Relaxed structures: R-3m GeSb2Te4(0001) on Fm-3m Rb2Se(111)

7 cells of GeSb2Te4(0001) on 4 of Rb2Se(111), with [5-4-10] along [10-1]; the film is strained by +0.3% and +0.3% in the plane and −0.2% along its normal. The learned potential PET-MAD placed the film on the substrate, for up to three pairs of terminations. DFT then relaxed up to 6 Å on each side of the interface, with the rest of the substrate held and the rest of the film rigid, and the same atoms of each slab alone.

The interface (14 Ge, 32 Rb, 28 Sb, 16 Se and 56 Te atoms), relaxed in r2SCAN+rVV10:
146
Lattice="11.3034 0 0 -5.6517 9.789 0 0 0 57.6" pbc="T T F"
Rb -0.002 3.27 6.844
Rb 5.649 3.27 6.844
Rb -2.828 8.164 6.844
Rb 2.823 8.164 6.844
Se -0.002 0.01 8.016
Se 5.649 0.01 8.016
Se -2.828 4.905 8.016
Se 2.823 4.905 8.016
Rb 2.827 1.638 9.222
Rb 8.478 1.638 9.222
Rb 0.001 6.532 9.222
Rb 5.653 6.532 9.222
Rb 0 0 11.518
Rb 5.652 0 11.518
Rb -2.826 4.894 11.518
Rb 2.826 4.894 11.518
Se 2.826 1.632 12.672
Se 8.477 1.632 12.672
Se 0 6.526 12.672
Se 5.652 6.526 12.672
Rb 0 3.263 13.825
Rb 5.652 3.263 13.825
Rb -2.826 8.158 13.825
Rb 2.826 8.158 13.825
Rb 2.826 1.632 16.133
Rb 8.477 1.632 16.133
Rb 0 6.526 16.133
Rb 5.652 6.526 16.133
Se 0 3.263 17.286
Se 5.652 3.263 17.286
Se -2.826 8.158 17.286
Se 2.826 8.158 17.286
Rb 0 0 18.44
Rb 5.652 0 18.44
Rb -2.826 4.894 18.44
Rb 2.826 4.894 18.44
Rb 0.023 3.293 20.773
Rb 5.62 3.278 20.781
Rb 2.831 8.136 20.772
Rb -2.824 8.157 20.763
Se 0.02 0.003 21.873
Se -2.833 4.908 21.88
Se 2.829 4.904 21.909
Se -0.018 9.773 21.878
Rb 8.472 1.616 22.866
Rb 2.825 1.635 23.149
Rb 0.001 6.516 23.154
Rb 5.659 6.547 23.153
Te 4.479 0.293 26.301
Te 1.21 3.125 26.304
Te 5.253 4.478 26.314
Te -2.031 5.889 26.303
Te 2.054 7.303 26.305
Te 6.069 8.723 26.294
Te 8.492 1.71 26.422
Sb 2.066 0.783 28
Sb 2.844 4.972 27.98
Sb 6.86 6.394 28.005
Sb -0.394 7.74 28.003
Sb 6.057 2.163 28.059
Sb -1.191 3.594 28.055
Sb 3.672 9.158 28.051
Te -0.392 1.246 30.01
Te 3.631 2.641 30.017
Te 7.677 4.04 30.011
Te 0.419 5.45 30.019
Te 4.457 6.825 30.017
Te -2.815 8.236 29.998
Te 1.224 9.629 30.011
Ge 4.454 0.308 31.692
Ge 8.491 1.706 31.692
Ge 1.224 3.105 31.692
Ge 5.261 4.503 31.692
Ge -2.005 5.902 31.692
Ge 2.032 7.3 31.692
Ge 6.068 8.698 31.692
Te 2.032 0.774 33.377
Te 6.069 2.172 33.377
Te -1.198 3.571 33.377
Te 2.839 4.969 33.377
Te 6.876 6.368 33.377
Te -0.391 7.766 33.377
Te 3.646 9.165 33.377
Sb -0.391 1.24 35.381
Sb 3.646 2.639 35.381
Sb 7.683 4.037 35.381
Sb 0.417 5.436 35.381
Sb 4.454 6.834 35.381
Sb -2.813 8.232 35.381
Sb 1.224 9.631 35.381
Te 4.454 0.308 37.077
Te 8.491 1.706 37.077
Te 1.224 3.105 37.077
Te 5.261 4.503 37.077
Te -2.005 5.902 37.077
Te 2.032 7.3 37.077
Te 6.068 8.698 37.077
Te 2.032 0.774 40.026
Te 6.069 2.172 40.026
Te -1.198 3.571 40.026
Te 2.839 4.969 40.026
Te 6.876 6.368 40.026
Te -0.391 7.766 40.026
Te 3.646 9.165 40.026
Sb -0.39 1.24 41.722
Sb 3.646 2.639 41.722
Sb 7.683 4.037 41.722
Sb 0.417 5.436 41.722
Sb 4.454 6.834 41.722
Sb -2.813 8.232 41.722
Sb 1.224 9.631 41.722
Te 4.454 0.308 43.725
Te 8.491 1.706 43.725
Te 1.224 3.105 43.725
Te 5.261 4.503 43.725
Te -2.005 5.902 43.725
Te 2.032 7.3 43.725
Te 6.068 8.698 43.725
Ge 2.032 0.774 45.41
Ge 6.069 2.172 45.41
Ge -1.198 3.571 45.41
Ge 2.839 4.969 45.41
Ge 6.876 6.368 45.41
Ge -0.391 7.766 45.41
Ge 3.646 9.165 45.41
Te -0.39 1.243 47.063
Te 3.647 2.641 47.063
Te 7.684 4.04 47.063
Te 0.418 5.438 47.063
Te 4.455 6.837 47.063
Te -2.812 8.235 47.063
Te 1.225 9.634 47.063
Sb 4.457 0.311 49.068
Sb 8.494 1.709 49.068
Sb 1.228 3.108 49.068
Sb 5.265 4.506 49.068
Sb -2.002 5.905 49.068
Sb 2.035 7.303 49.068
Sb 6.072 8.701 49.068
Te 2.032 0.774 50.761
Te 6.069 2.173 50.761
Te -1.198 3.571 50.761
Te 2.839 4.969 50.761
Te 6.876 6.368 50.761
Te -0.39 7.766 50.761
Te 3.647 9.165 50.761

The strained slab of R-3m GeSb2Te4(0001) alone (14 Ge, 28 Sb and 56 Te atoms), relaxed in r2SCAN+rVV10:
98
Lattice="11.3034 0 0 -5.6517 9.789 0 0 0 38.4" pbc="T T F"
Te 4.457 0.31 6.992
Te 8.495 1.708 6.992
Te 1.226 3.108 6.989
Te 5.263 4.502 6.99
Te -2.004 5.902 6.989
Te 2.034 7.303 6.989
Te 6.071 8.701 6.993
Sb 2.033 0.779 8.682
Sb 6.072 2.176 8.685
Sb -1.196 3.574 8.684
Sb 2.839 4.974 8.683
Sb 6.877 6.367 8.683
Sb -0.388 7.767 8.681
Sb 3.647 9.166 8.684
Te -0.392 1.243 10.691
Te 3.645 2.642 10.691
Te 7.684 4.04 10.693
Te 0.417 5.438 10.69
Te 4.454 6.836 10.69
Te -2.812 8.234 10.687
Te 1.223 9.633 10.689
Ge 4.453 0.308 12.343
Ge 8.49 1.707 12.343
Ge 1.223 3.105 12.343
Ge 5.26 4.503 12.343
Ge -2.006 5.902 12.343
Ge 2.031 7.3 12.343
Ge 6.068 8.699 12.343
Te 2.031 0.774 14.028
Te 6.067 2.173 14.028
Te -1.199 3.571 14.028
Te 2.838 4.97 14.028
Te 6.875 6.368 14.028
Te -0.392 7.766 14.028
Te 3.645 9.165 14.028
Sb -0.392 1.24 16.032
Sb 3.645 2.639 16.032
Sb 7.682 4.037 16.032
Sb 0.416 5.436 16.032
Sb 4.453 6.834 16.032
Sb -2.814 8.233 16.032
Sb 1.223 9.631 16.032
Te 4.453 0.308 17.728
Te 8.49 1.707 17.728
Te 1.223 3.105 17.728
Te 5.26 4.503 17.728
Te -2.006 5.902 17.728
Te 2.031 7.3 17.728
Te 6.068 8.699 17.728
Te 2.031 0.774 20.676
Te 6.067 2.173 20.676
Te -1.199 3.571 20.676
Te 2.838 4.97 20.676
Te 6.875 6.368 20.676
Te -0.392 7.766 20.676
Te 3.645 9.165 20.676
Sb -0.392 1.24 22.372
Sb 3.645 2.639 22.372
Sb 7.682 4.037 22.372
Sb 0.416 5.436 22.372
Sb 4.453 6.834 22.372
Sb -2.814 8.233 22.372
Sb 1.223 9.631 22.372
Te 4.453 0.308 24.376
Te 8.49 1.707 24.376
Te 1.223 3.105 24.376
Te 5.26 4.503 24.376
Te -2.006 5.902 24.376
Te 2.031 7.3 24.376
Te 6.068 8.699 24.376
Ge 2.031 0.774 26.061
Ge 6.067 2.173 26.061
Ge -1.199 3.571 26.061
Ge 2.838 4.97 26.061
Ge 6.875 6.368 26.061
Ge -0.392 7.766 26.061
Ge 3.645 9.165 26.061
Te -0.391 1.243 27.714
Te 3.646 2.642 27.714
Te 7.683 4.04 27.714
Te 0.417 5.439 27.714
Te 4.453 6.837 27.714
Te -2.813 8.235 27.714
Te 1.224 9.634 27.714
Sb 4.457 0.311 29.718
Sb 8.493 1.71 29.718
Sb 1.227 3.108 29.718
Sb 5.264 4.506 29.718
Sb -2.003 5.905 29.718
Sb 2.034 7.303 29.718
Sb 6.071 8.702 29.718
Te 2.031 0.774 31.411
Te 6.068 2.173 31.411
Te -1.199 3.571 31.411
Te 2.838 4.97 31.411
Te 6.875 6.368 31.411
Te -0.391 7.767 31.411
Te 3.646 9.165 31.411
